Relaxed surfaces of Mg2Co5SiB2 (P4/mbm)

Miller indices refer to the conventional cell with roughly a = 8.7 Å, c = 2.7 Å. A slab's termination, or an adsorbate's site, needn't be the most stable one. Unless it was free, the lattice is the bulk crystal's, which may come from another functional.

A (110) slab with H2O added as an adsorbate (32 B, 80 Co, 2 H, 32 Mg, 1 O and 16 Si atoms), relaxed in r2SCAN with the first 84 atoms held:
163
Lattice="10.8794 0 0 0 12.2254 0 0 0 26.5454" pbc="T T F"
Si 2.72 6.175 6.215
Si 8.16 6.175 6.215
Si 0 12.163 6.215
Si 5.44 12.163 6.215
Mg 0 3.028 6.789
Mg 5.44 3.028 6.789
Mg 2.72 3.085 6.789
Mg 8.16 3.085 6.789
Co 1.354 7.836 6.865
Co 4.085 7.836 6.865
Co 6.794 7.836 6.865
Co 9.525 7.836 6.865
Co 1.365 10.502 6.865
Co 4.074 10.502 6.865
Co 6.805 10.502 6.865
Co 9.514 10.502 6.865
B 2.72 9.129 7.342
B 8.16 9.129 7.342
B 0 9.209 7.342
B 5.44 9.209 7.342
Co 1.364 0.9 7.663
Co 4.076 0.9 7.663
Co 6.803 0.9 7.663
Co 9.516 0.9 7.663
Co 1.356 5.213 7.663
Co 4.083 5.213 7.663
Co 6.796 5.213 7.663
Co 9.523 5.213 7.663
B 0 1.548 8.952
B 5.44 1.548 8.952
B 2.72 1.556 8.977
B 8.16 1.556 8.977
Co 1.36 3.056 8.965
Co 4.08 3.056 8.965
Co 6.8 3.056 8.965
Co 9.519 3.056 8.965
B 0 4.556 8.977
B 2.72 4.565 8.952
B 5.44 4.556 8.977
B 8.16 4.565 8.952
Mg 0 7.015 8.962
Mg 2.72 7.024 8.992
Mg 5.44 7.015 8.962
Mg 8.16 7.024 8.992
Co 1.36 9.169 8.963
Co 4.08 9.169 8.963
Co 6.8 9.169 8.963
Co 9.519 9.169 8.963
Mg 0 11.314 8.992
Mg 2.72 11.323 8.962
Mg 5.44 11.314 8.992
Mg 8.16 11.323 8.962
Co 1.357 0.896 10.317
Co 4.083 0.896 10.317
Co 6.797 0.896 10.317
Co 9.522 0.896 10.317
Co 1.363 5.216 10.317
Co 4.077 5.216 10.317
Co 6.802 5.216 10.317
Co 9.517 5.216 10.317
B 0 9.169 10.441
B 2.72 9.17 10.441
B 5.44 9.169 10.441
B 8.16 9.17 10.441
Mg 0 3.058 11.12
Mg 2.72 3.055 11.12
Mg 5.44 3.058 11.12
Mg 8.16 3.055 11.12
Co 1.36 7.841 11.132
Co 4.08 7.841 11.132
Co 6.799 7.841 11.132
Co 9.52 7.841 11.132
Co 1.36 10.497 11.132
Co 4.08 10.497 11.132
Co 6.8 10.497 11.132
Co 9.519 10.497 11.132
Si 2.72 0.002 12.018
Si 8.16 0.002 12.018
Si 0 6.111 12.018
Si 2.72 6.115 12.027
Si 5.44 6.111 12.018
Si 8.16 6.115 12.027
Si 0 12.223 12.027
Si 5.44 12.223 12.027
Co 1.359 1.729 12.912
Co 4.08 1.729 12.91
Co 6.801 1.729 12.911
Co 9.52 1.728 12.912
Co 1.359 4.384 12.911
Co 4.08 4.384 12.91
Co 6.801 4.384 12.912
Co 9.519 4.385 12.913
Mg 0.001 9.17 12.928
Mg 2.72 9.167 12.928
Mg 5.439 9.17 12.928
Mg 8.158 9.168 12.928
B -0.001 3.056 13.604
B 2.719 3.057 13.603
B 5.44 3.056 13.603
B 8.161 3.057 13.604
Co 1.358 7.011 13.729
Co 4.083 7.014 13.726
Co 6.798 7.011 13.729
Co 9.522 7.01 13.73
Co 1.361 11.327 13.729
Co 4.076 11.324 13.725
Co 6.802 11.327 13.729
Co 9.517 11.328 13.73
Mg 2.717 0.915 15.045
Mg 5.444 5.198 15.045
Mg 0 0.902 15.083
Mg 5.442 0.908 15.07
Mg 8.161 0.911 15.052
Co 1.359 3.057 15.08
Co 4.08 3.056 15.08
Co 6.802 3.055 15.08
Co 9.52 3.056 15.083
Mg -0.001 5.202 15.052
Mg 2.718 5.205 15.07
Mg 8.16 5.211 15.085
B 0.002 7.66 15.096
B 2.723 7.669 15.077
B 5.44 7.66 15.097
B 8.157 7.67 15.073
Co 1.364 9.168 15.088
Co 4.079 9.169 15.1
Co 6.794 9.171 15.088
Co 9.519 9.169 15.081
B 0.001 10.668 15.072
B 2.719 10.679 15.094
B 5.437 10.67 15.073
B 8.157 10.678 15.096
Co 1.367 7.005 16.384
Co 4.081 6.971 16.36
Co 6.798 7.016 16.388
Co 9.517 7.012 16.384
Co 1.358 11.326 16.386
Co 6.792 11.333 16.384
Co 9.522 11.326 16.383
Co 4.08 11.363 16.359
B 2.723 3.017 16.706
B 8.165 3.013 16.706
B 5.436 3.092 16.705
B 10.878 3.097 16.707
Co 1.355 1.728 17.176
Co 4.085 1.715 17.171
Co 6.795 1.722 17.174
Co 9.527 1.719 17.179
Co 1.367 4.39 17.175
Co 4.075 4.395 17.172
Co 6.806 4.378 17.175
Co 9.515 4.391 17.18
Mg 10.877 9.138 17.25
Mg 2.722 9.22 17.273
Mg 5.429 9.157 17.277
Mg 8.156 9.198 17.252
Si 2.714 0.068 17.836
Si 8.158 0.063 17.834
Si 0.003 6.049 17.835
Si 5.453 6.036 17.838
O 4.022 8.983 19.038
H 4.053 8.058 19.348
H 4.004 9.593 19.791

A (110) slab with H2O added as an adsorbate (32 B, 80 Co, 2 H, 32 Mg, 1 O and 16 Si atoms), relaxed in r2SCAN with the first 84 atoms held:
163
Lattice="10.8794 0 0 0 12.2254 0 0 0 26.5454" pbc="T T F"
Si 2.72 6.175 6.215
Si 8.16 6.175 6.215
Si 0 12.163 6.215
Si 5.44 12.163 6.215
Mg 0 3.028 6.789
Mg 5.44 3.028 6.789
Mg 2.72 3.085 6.789
Mg 8.16 3.085 6.789
Co 1.354 7.836 6.865
Co 4.085 7.836 6.865
Co 6.794 7.836 6.865
Co 9.525 7.836 6.865
Co 1.365 10.502 6.865
Co 4.074 10.502 6.865
Co 6.805 10.502 6.865
Co 9.514 10.502 6.865
B 2.72 9.129 7.342
B 8.16 9.129 7.342
B 0 9.209 7.342
B 5.44 9.209 7.342
Co 1.364 0.9 7.663
Co 4.076 0.9 7.663
Co 6.803 0.9 7.663
Co 9.516 0.9 7.663
Co 1.356 5.213 7.663
Co 4.083 5.213 7.663
Co 6.796 5.213 7.663
Co 9.523 5.213 7.663
B 0 1.548 8.952
B 5.44 1.548 8.952
B 2.72 1.556 8.977
B 8.16 1.556 8.977
Co 1.36 3.056 8.965
Co 4.08 3.056 8.965
Co 6.8 3.056 8.965
Co 9.519 3.056 8.965
B 0 4.556 8.977
B 2.72 4.565 8.952
B 5.44 4.556 8.977
B 8.16 4.565 8.952
Mg 0 7.015 8.962
Mg 2.72 7.024 8.992
Mg 5.44 7.015 8.962
Mg 8.16 7.024 8.992
Co 1.36 9.169 8.963
Co 4.08 9.169 8.963
Co 6.8 9.169 8.963
Co 9.519 9.169 8.963
Mg 0 11.314 8.992
Mg 2.72 11.323 8.962
Mg 5.44 11.314 8.992
Mg 8.16 11.323 8.962
Co 1.357 0.896 10.317
Co 4.083 0.896 10.317
Co 6.797 0.896 10.317
Co 9.522 0.896 10.317
Co 1.363 5.216 10.317
Co 4.077 5.216 10.317
Co 6.802 5.216 10.317
Co 9.517 5.216 10.317
B 0 9.169 10.441
B 2.72 9.17 10.441
B 5.44 9.169 10.441
B 8.16 9.17 10.441
Mg 0 3.058 11.12
Mg 2.72 3.055 11.12
Mg 5.44 3.058 11.12
Mg 8.16 3.055 11.12
Co 1.36 7.841 11.132
Co 4.08 7.841 11.132
Co 6.799 7.841 11.132
Co 9.52 7.841 11.132
Co 1.36 10.497 11.132
Co 4.08 10.497 11.132
Co 6.8 10.497 11.132
Co 9.519 10.497 11.132
Si 2.72 0.002 12.018
Si 8.16 0.002 12.018
Si 0 6.111 12.018
Si 2.72 6.115 12.027
Si 5.44 6.111 12.018
Si 8.16 6.115 12.027
Si 0 12.223 12.027
Si 5.44 12.223 12.027
Co 1.36 1.728 12.913
Co 4.08 1.728 12.913
Co 6.799 1.728 12.913
Co 9.519 1.728 12.912
Co 1.36 4.384 12.911
Co 4.08 4.384 12.911
Co 6.8 4.384 12.912
Co 9.519 4.384 12.912
Mg 0.002 9.171 12.93
Mg 2.72 9.168 12.929
Mg 5.437 9.171 12.929
Mg 8.16 9.169 12.924
B 0 3.056 13.604
B 2.72 3.057 13.604
B 5.44 3.056 13.605
B 8.159 3.057 13.604
Co 1.358 7.014 13.727
Co 4.081 7.013 13.728
Co 6.796 7.01 13.727
Co 9.522 7.01 13.727
Co 1.364 11.326 13.73
Co 4.077 11.328 13.731
Co 6.801 11.329 13.729
Co 9.518 11.329 13.728
Mg 5.442 5.2 15.049
Mg 10.876 5.199 15.046
Mg -0.001 0.905 15.079
Mg 2.72 0.913 15.052
Mg 5.44 0.903 15.083
Mg 8.159 0.911 15.052
Co 1.36 3.057 15.082
Co 4.08 3.057 15.082
Co 6.8 3.056 15.082
Co 9.518 3.055 15.081
Mg 2.72 5.206 15.071
Mg 8.159 5.211 15.083
B -0.001 7.662 15.091
B 2.719 7.666 15.082
B 5.44 7.662 15.092
B 8.16 7.669 15.069
Co 1.369 9.167 15.103
Co 4.069 9.167 15.097
Co 6.803 9.17 15.076
Co 9.518 9.17 15.078
B 0.002 10.668 15.07
B 2.72 10.681 15.099
B 5.438 10.668 15.071
B 8.161 10.679 15.093
Co 1.354 6.983 16.366
Co 4.082 6.992 16.373
Co 6.802 7.014 16.382
Co 9.518 7.016 16.382
Co 1.355 11.34 16.379
Co 4.085 11.331 16.387
Co 6.797 11.327 16.382
Co 9.525 11.328 16.382
B 2.719 3.025 16.71
B 8.158 3.017 16.708
B 0.003 3.1 16.705
B 5.438 3.1 16.706
Co 1.355 1.726 17.177
Co 4.083 1.729 17.178
Co 6.793 1.724 17.179
Co 9.526 1.726 17.178
Co 1.364 4.402 17.175
Co 4.075 4.399 17.176
Co 6.804 4.39 17.178
Co 9.514 4.386 17.177
Mg 5.452 9.144 17.229
Mg 10.872 9.145 17.242
Mg 2.724 9.25 17.327
Mg 8.161 9.198 17.256
Si 2.719 0.069 17.833
Si 8.161 0.066 17.829
Si 10.867 6.047 17.837
Si 5.446 6.05 17.84
H 2.329 7.515 19.106
O 2.366 8.48 19.251
H 2.853 8.639 20.068

A (110) slab with NH3 added as an adsorbate (32 B, 80 Co, 3 H, 32 Mg, 1 N and 16 Si atoms), relaxed in r2SCAN with the first 84 atoms held:
164
Lattice="10.8794 0 0 0 12.2254 0 0 0 26.5454" pbc="T T F"
Si 2.72 6.175 6.215
Si 8.16 6.175 6.215
Si 0 12.163 6.215
Si 5.44 12.163 6.215
Mg 0 3.028 6.789
Mg 5.44 3.028 6.789
Mg 2.72 3.085 6.789
Mg 8.16 3.085 6.789
Co 1.354 7.836 6.865
Co 4.085 7.836 6.865
Co 6.794 7.836 6.865
Co 9.525 7.836 6.865
Co 1.365 10.502 6.865
Co 4.074 10.502 6.865
Co 6.805 10.502 6.865
Co 9.514 10.502 6.865
B 2.72 9.129 7.342
B 8.16 9.129 7.342
B 0 9.209 7.342
B 5.44 9.209 7.342
Co 1.364 0.9 7.663
Co 4.076 0.9 7.663
Co 6.803 0.9 7.663
Co 9.516 0.9 7.663
Co 1.356 5.213 7.663
Co 4.083 5.213 7.663
Co 6.796 5.213 7.663
Co 9.523 5.213 7.663
B 0 1.548 8.952
B 5.44 1.548 8.952
B 2.72 1.556 8.977
B 8.16 1.556 8.977
Co 1.36 3.056 8.965
Co 4.08 3.056 8.965
Co 6.8 3.056 8.965
Co 9.519 3.056 8.965
B 0 4.556 8.977
B 2.72 4.565 8.952
B 5.44 4.556 8.977
B 8.16 4.565 8.952
Mg 0 7.015 8.962
Mg 2.72 7.024 8.992
Mg 5.44 7.015 8.962
Mg 8.16 7.024 8.992
Co 1.36 9.169 8.963
Co 4.08 9.169 8.963
Co 6.8 9.169 8.963
Co 9.519 9.169 8.963
Mg 0 11.314 8.992
Mg 2.72 11.323 8.962
Mg 5.44 11.314 8.992
Mg 8.16 11.323 8.962
Co 1.357 0.896 10.317
Co 4.083 0.896 10.317
Co 6.797 0.896 10.317
Co 9.522 0.896 10.317
Co 1.363 5.216 10.317
Co 4.077 5.216 10.317
Co 6.802 5.216 10.317
Co 9.517 5.216 10.317
B 0 9.169 10.441
B 2.72 9.17 10.441
B 5.44 9.169 10.441
B 8.16 9.17 10.441
Mg 0 3.058 11.12
Mg 2.72 3.055 11.12
Mg 5.44 3.058 11.12
Mg 8.16 3.055 11.12
Co 1.36 7.841 11.132
Co 4.08 7.841 11.132
Co 6.799 7.841 11.132
Co 9.52 7.841 11.132
Co 1.36 10.497 11.132
Co 4.08 10.497 11.132
Co 6.8 10.497 11.132
Co 9.519 10.497 11.132
Si 2.72 0.002 12.018
Si 8.16 0.002 12.018
Si 0 6.111 12.018
Si 2.72 6.115 12.027
Si 5.44 6.111 12.018
Si 8.16 6.115 12.027
Si 0 12.223 12.027
Si 5.44 12.223 12.027
Co 1.361 1.727 12.917
Co 4.082 1.724 12.928
Co 6.797 1.726 12.92
Co 9.52 1.728 12.915
Co 1.363 4.384 12.913
Co 4.079 4.38 12.921
Co 6.798 4.383 12.911
Co 9.521 4.384 12.909
Mg -0.001 9.172 12.924
Mg 2.72 9.17 12.924
Mg 5.44 9.174 12.925
Mg 8.158 9.171 12.925
B 0.003 3.057 13.602
B 2.722 3.055 13.608
B 5.436 3.053 13.608
B 8.16 3.057 13.598
Co 1.358 7.01 13.727
Co 4.083 7.008 13.726
Co 6.797 7.012 13.726
Co 9.523 7.011 13.726
Co 1.362 11.332 13.727
Co 4.079 11.336 13.732
Co 6.8 11.337 13.732
Co 9.512 11.331 13.727
Mg 0.002 5.205 15.048
Mg 5.439 5.203 15.047
Mg 2.722 0.913 15.073
Mg 8.157 0.913 15.062
Mg 10.878 0.904 15.085
Co 4.073 3.036 15.111
Co 1.363 3.057 15.086
Co 6.799 3.059 15.079
Co 9.521 3.062 15.077
Mg 2.721 5.21 15.078
Mg 8.161 5.214 15.071
B -0.001 7.662 15.092
B 2.722 7.67 15.068
B 5.44 7.662 15.092
B 8.16 7.672 15.068
Co 1.359 9.168 15.075
Co 4.08 9.166 15.073
Co 6.799 9.17 15.078
Co 9.517 9.17 15.077
B 2.719 10.674 15.084
B 5.443 10.673 15.066
B 8.155 10.679 15.098
B 10.871 10.669 15.06
Mg 5.434 0.907 15.152
Co 1.365 7.013 16.379
Co 4.08 7.009 16.378
Co 6.804 7.012 16.377
Co 9.517 7.012 16.381
Co 1.344 11.316 16.37
Co 4.081 11.287 16.386
Co 6.793 11.312 16.397
Co 9.521 11.324 16.382
B 2.73 3.032 16.712
B 5.452 3.132 16.66
B 8.176 3.05 16.702
B 10.871 3.123 16.694
Co 9.529 1.741 17.178
Co 1.334 1.753 17.188
Co 6.833 1.771 17.189
Co 1.368 4.4 17.18
Co 4.076 4.427 17.181
Co 6.814 4.418 17.168
Co 9.518 4.417 17.176
Mg 5.439 9.131 17.26
Mg 10.877 9.137 17.25
Mg 2.719 9.19 17.254
Mg 8.158 9.196 17.255
Co 4.119 1.823 17.379
Si 2.709 0.082 17.755
Si 8.162 0.083 17.829
Si 0.008 6.064 17.838
Si 5.448 6.068 17.844
N 4.717 1.849 19.322
H 5.381 2.607 19.454
H 5.167 0.983 19.598
H 3.927 2.011 19.938

A (110) slab with NH3 added as an adsorbate (32 B, 80 Co, 3 H, 32 Mg, 1 N and 16 Si atoms), relaxed in r2SCAN with the first 84 atoms held:
164
Lattice="10.8794 0 0 0 12.2254 0 0 0 26.5454" pbc="T T F"
Si 2.72 6.175 6.215
Si 8.16 6.175 6.215
Si 0 12.163 6.215
Si 5.44 12.163 6.215
Mg 0 3.028 6.789
Mg 5.44 3.028 6.789
Mg 2.72 3.085 6.789
Mg 8.16 3.085 6.789
Co 1.354 7.836 6.865
Co 4.085 7.836 6.865
Co 6.794 7.836 6.865
Co 9.525 7.836 6.865
Co 1.365 10.502 6.865
Co 4.074 10.502 6.865
Co 6.805 10.502 6.865
Co 9.514 10.502 6.865
B 2.72 9.129 7.342
B 8.16 9.129 7.342
B 0 9.209 7.342
B 5.44 9.209 7.342
Co 1.364 0.9 7.663
Co 4.076 0.9 7.663
Co 6.803 0.9 7.663
Co 9.516 0.9 7.663
Co 1.356 5.213 7.663
Co 4.083 5.213 7.663
Co 6.796 5.213 7.663
Co 9.523 5.213 7.663
B 0 1.548 8.952
B 5.44 1.548 8.952
B 2.72 1.556 8.977
B 8.16 1.556 8.977
Co 1.36 3.056 8.965
Co 4.08 3.056 8.965
Co 6.8 3.056 8.965
Co 9.519 3.056 8.965
B 0 4.556 8.977
B 2.72 4.565 8.952
B 5.44 4.556 8.977
B 8.16 4.565 8.952
Mg 0 7.015 8.962
Mg 2.72 7.024 8.992
Mg 5.44 7.015 8.962
Mg 8.16 7.024 8.992
Co 1.36 9.169 8.963
Co 4.08 9.169 8.963
Co 6.8 9.169 8.963
Co 9.519 9.169 8.963
Mg 0 11.314 8.992
Mg 2.72 11.323 8.962
Mg 5.44 11.314 8.992
Mg 8.16 11.323 8.962
Co 1.357 0.896 10.317
Co 4.083 0.896 10.317
Co 6.797 0.896 10.317
Co 9.522 0.896 10.317
Co 1.363 5.216 10.317
Co 4.077 5.216 10.317
Co 6.802 5.216 10.317
Co 9.517 5.216 10.317
B 0 9.169 10.441
B 2.72 9.17 10.441
B 5.44 9.169 10.441
B 8.16 9.17 10.441
Mg 0 3.058 11.12
Mg 2.72 3.055 11.12
Mg 5.44 3.058 11.12
Mg 8.16 3.055 11.12
Co 1.36 7.841 11.132
Co 4.08 7.841 11.132
Co 6.799 7.841 11.132
Co 9.52 7.841 11.132
Co 1.36 10.497 11.132
Co 4.08 10.497 11.132
Co 6.8 10.497 11.132
Co 9.519 10.497 11.132
Si 2.72 0.002 12.018
Si 8.16 0.002 12.018
Si 0 6.111 12.018
Si 2.72 6.115 12.027
Si 5.44 6.111 12.018
Si 8.16 6.115 12.027
Si 0 12.223 12.027
Si 5.44 12.223 12.027
Co 1.36 1.728 12.913
Co 4.08 1.728 12.913
Co 6.799 1.728 12.913
Co 9.52 1.728 12.913
Co 1.36 4.384 12.911
Co 4.08 4.384 12.911
Co 6.8 4.384 12.912
Co 9.519 4.384 12.912
Mg 0.004 9.172 12.93
Mg 2.72 9.169 12.93
Mg 5.436 9.172 12.93
Mg 8.16 9.169 12.921
B 0 3.056 13.605
B 2.72 3.057 13.605
B 5.44 3.056 13.605
B 8.16 3.057 13.604
Co 1.359 7.013 13.728
Co 4.081 7.013 13.728
Co 6.796 7.01 13.726
Co 9.523 7.01 13.726
Co 1.364 11.327 13.731
Co 4.076 11.327 13.731
Co 6.8 11.329 13.728
Co 9.519 11.329 13.728
Mg 5.443 5.2 15.047
Mg 10.876 5.2 15.047
Mg 0 0.904 15.083
Mg 2.72 0.913 15.054
Mg 5.44 0.904 15.083
Mg 8.16 0.911 15.052
Co 1.36 3.057 15.082
Co 4.08 3.057 15.082
Co 6.801 3.056 15.082
Co 9.518 3.056 15.082
Mg 2.72 5.206 15.073
Mg 8.16 5.211 15.082
B -0.001 7.663 15.091
B 2.72 7.664 15.086
B 5.441 7.663 15.091
B 8.16 7.669 15.067
Co 1.376 9.166 15.102
Co 4.064 9.166 15.102
Co 6.804 9.171 15.073
Co 9.515 9.171 15.073
B 0.004 10.668 15.071
B 2.72 10.681 15.103
B 5.436 10.668 15.071
B 8.16 10.681 15.092
Co 1.351 6.988 16.37
Co 4.088 6.988 16.37
Co 6.803 7.015 16.38
Co 9.516 7.015 16.38
Co 1.356 11.333 16.386
Co 4.083 11.333 16.386
Co 6.796 11.328 16.38
Co 9.523 11.328 16.38
B 2.72 3.029 16.712
B 8.16 3.019 16.709
B 0 3.102 16.706
B 5.439 3.102 16.706
Co 1.355 1.731 17.178
Co 4.085 1.731 17.178
Co 6.793 1.726 17.178
Co 9.526 1.726 17.178
Co 1.362 4.402 17.175
Co 4.078 4.402 17.175
Co 6.806 4.391 17.178
Co 9.513 4.391 17.178
Mg 5.454 9.149 17.213
Mg 10.865 9.149 17.213
Mg 8.16 9.199 17.256
Mg 2.72 9.226 17.381
Si 2.72 0.072 17.832
Si 8.16 0.068 17.83
Si 5.449 6.052 17.842
Si 10.87 6.052 17.842
H 2.72 7.529 19.359
N 2.72 8.543 19.47
H 1.906 8.783 20.029
H 3.534 8.783 20.029

A (311) slab (20 B, 50 Co, 20 Mg and 10 Si atoms), relaxed in r2SCAN:
100
Lattice="9.0624 0 0 -2.4489 11.6323 0 0 0 23.9354" pbc="T T F"
Co 2.897 10.955 7.43
Mg 4.369 8.658 7.516
Mg 0.195 6.832 7.553
B 1.547 3.308 7.719
Co 2.309 1.535 8.004
Mg -0.244 1.655 8.042
Co -0.229 4.257 8.04
B 6.351 0.794 8.145
Si 6.662 5.142 8.087
B 6.704 9.485 8.097
Mg 4.023 3.53 8.164
Co 2.059 5.206 8.16
Co 6.633 7.543 8.192
Si 0.785 10.97 8.159
Co 5.341 10.998 8.156
Co 6.484 2.84 8.344
Co 4.502 6.188 8.405
B 2.733 7.075 8.471
Co 1.973 8.957 8.563
Co -1.404 11.107 8.953
Co 4.637 1.106 9.083
B 0.689 5.069 9.53
Mg -0.526 8.713 9.51
Co 1.54 3.21 9.687
Mg 3.584 10.413 9.803
Co -1.073 6.041 9.861
Co 5.961 9.287 9.924
Co 7.032 1.128 10.035
B 5.578 2.574 10.035
Co 1.274 6.97 9.977
B 5.972 11.31 9.994
Si 2.487 1.084 10.14
Si 5.791 6.916 10.142
Co 5.638 4.567 10.183
Co 3.645 7.855 10.195
Mg 8.095 3.399 10.31
Mg 3.133 5.211 10.407
B 1.886 8.813 10.513
Co 1.016 10.64 10.489
Co 0.304 1.187 10.979
Co 3.842 2.802 11.014
B -0.137 6.821 11.435
Co 0.709 4.998 11.524
Mg -1.399 10.382 11.566
Mg 5.162 0.562 11.695
Co 7.172 7.762 11.796
Co 5.156 11.051 11.812
B 7.626 1.429 11.953
Si 1.674 2.864 11.968
Co 6.205 2.864 11.968
B 4.785 4.298 11.983
Co 0.45 8.68 11.968
Si 4.981 8.68 11.968
Co 4.806 6.309 12.124
Co 2.79 9.598 12.139
Mg 7.249 5.166 12.241
Co 2.639 0.73 12.411
Mg 2.299 6.978 12.369
B 1.036 10.539 12.5
Co -0.494 2.926 12.921
Co 3.044 4.541 12.956
Co -0.117 6.72 13.447
B -0.986 8.547 13.422
Mg 0.215 0.517 13.528
Mg 4.315 2.329 13.626
Co 6.317 9.505 13.74
Co 6.773 1.16 13.752
Si 0.861 4.643 13.795
Si 4.171 10.444 13.794
B 6.833 3.153 13.9
Co 5.379 4.6 13.9
B 3.99 6.05 13.941
Co 4.001 8.073 14.012
Co -0.375 10.39 13.958
Mg 6.378 6.947 14.132
Co 1.973 11.319 14.075
Co 1.809 2.518 14.249
B 2.659 0.659 14.405
Mg 1.426 8.647 14.426
Co 7.774 4.622 14.852
Co 2.303 6.253 14.982
Co -1.074 8.403 15.372
B -1.833 10.285 15.465
Co 5.46 11.172 15.53
Co 5.927 2.888 15.592
Co 3.329 9.817 15.744
Co 1.289 0.521 15.776
Si 5.749 0.585 15.849
Mg 8.387 2.197 15.771
B 6.059 4.934 15.79
Si 0.115 6.39 15.776
Co 4.621 6.362 15.779
B 3.258 7.875 15.839
Co 3.577 1.471 15.895
Mg 3.592 4.072 15.893
Co 1.04 4.192 15.932
B 1.801 2.419 16.217
Mg 5.593 8.702 16.419
Mg 0.704 10.528 16.383
Co 7.065 6.405 16.506

A (311) slab with H2O added as an adsorbate (20 B, 50 Co, 2 H, 20 Mg, 1 O and 10 Si atoms), relaxed in r2SCAN with the first 53 atoms held:
103
Lattice="9.0624 0 0 -2.4489 11.6323 0 0 0 23.9354" pbc="T T F"
Co 2.897 10.955 6.18
Mg 0.195 6.832 6.303
Mg 4.369 8.658 6.266
B 1.547 3.308 6.469
Co 2.309 1.535 6.754
Mg -0.244 1.655 6.792
Co -0.229 4.257 6.79
Si 6.662 5.142 6.837
B 6.704 9.485 6.847
B 6.351 0.794 6.895
Mg 4.023 3.53 6.914
Co 2.059 5.206 6.91
Co 6.633 7.543 6.942
Si 0.785 10.97 6.909
Co 5.341 10.998 6.906
Co 6.484 2.84 7.094
Co 4.502 6.188 7.155
B 2.733 7.075 7.221
Co 1.973 8.957 7.313
Co -1.404 11.107 7.703
Co 4.637 1.106 7.833
B 0.689 5.069 8.28
Mg -0.526 8.713 8.26
Co 1.54 3.21 8.437
Co -1.073 6.041 8.611
Mg 3.584 10.413 8.553
Co 1.274 6.97 8.727
Co 5.961 9.287 8.674
B 5.972 11.31 8.744
Co 7.032 1.128 8.785
B 5.578 2.574 8.785
Si 2.487 1.084 8.89
Co 5.638 4.567 8.933
Si 5.791 6.916 8.892
Co 3.645 7.855 8.945
Mg 8.095 3.399 9.06
Mg 3.133 5.211 9.157
Co 1.016 10.64 9.239
B 1.886 8.813 9.263
Co 0.304 1.187 9.729
Co 3.842 2.802 9.764
B -0.137 6.821 10.185
Co 0.709 4.998 10.274
Mg -1.399 10.382 10.316
Mg 5.162 0.562 10.445
Co 7.172 7.762 10.546
Co 5.156 11.051 10.562
B 7.626 1.429 10.703
Si 1.674 2.864 10.718
Co 6.205 2.864 10.718
B 4.785 4.298 10.733
Co 0.45 8.68 10.718
Si 4.981 8.68 10.718
Co 4.802 6.308 10.871
Co 2.787 9.597 10.889
Mg 7.249 5.164 10.989
Mg 2.295 6.978 11.122
Co 2.64 0.724 11.164
B 1.036 10.539 11.26
Co -0.495 2.926 11.67
Co 3.042 4.543 11.708
Co -0.122 6.721 12.196
B -0.986 8.549 12.166
Mg 0.214 0.517 12.274
Mg 4.313 2.33 12.371
Co 6.771 1.159 12.505
Si 0.863 4.646 12.55
Co 6.32 9.505 12.488
Si 4.18 10.446 12.528
B 6.83 3.151 12.65
Co 5.378 4.6 12.648
B 3.987 6.05 12.692
Co -0.373 10.385 12.734
Co 4 8.074 12.755
Co 1.973 11.311 12.848
Mg 6.361 6.947 12.864
Co 1.808 2.519 12.994
B 2.658 0.661 13.157
Mg 1.421 8.659 13.179
Co 7.772 4.616 13.604
Co 2.299 6.273 13.739
Co -1.114 8.369 14.114
B -1.823 10.269 14.231
Co 5.918 2.892 14.339
Co 5.47 11.165 14.281
Co 1.278 0.522 14.515
Mg 8.374 2.19 14.522
B 6.066 4.941 14.541
Si 0.111 6.358 14.512
Co 4.626 6.359 14.527
Co 3.361 9.825 14.472
Si 5.752 0.591 14.611
Co 3.582 1.483 14.638
Mg 3.582 4.082 14.631
B 3.284 7.887 14.591
Co 1.034 4.17 14.685
B 1.802 2.401 14.966
Co 7.068 6.442 15.232
Mg 5.595 8.704 15.208
Mg 0.699 10.582 15.232
H 0.058 8.551 16.516
H 1.584 8.707 16.672
O 0.754 9.204 16.756
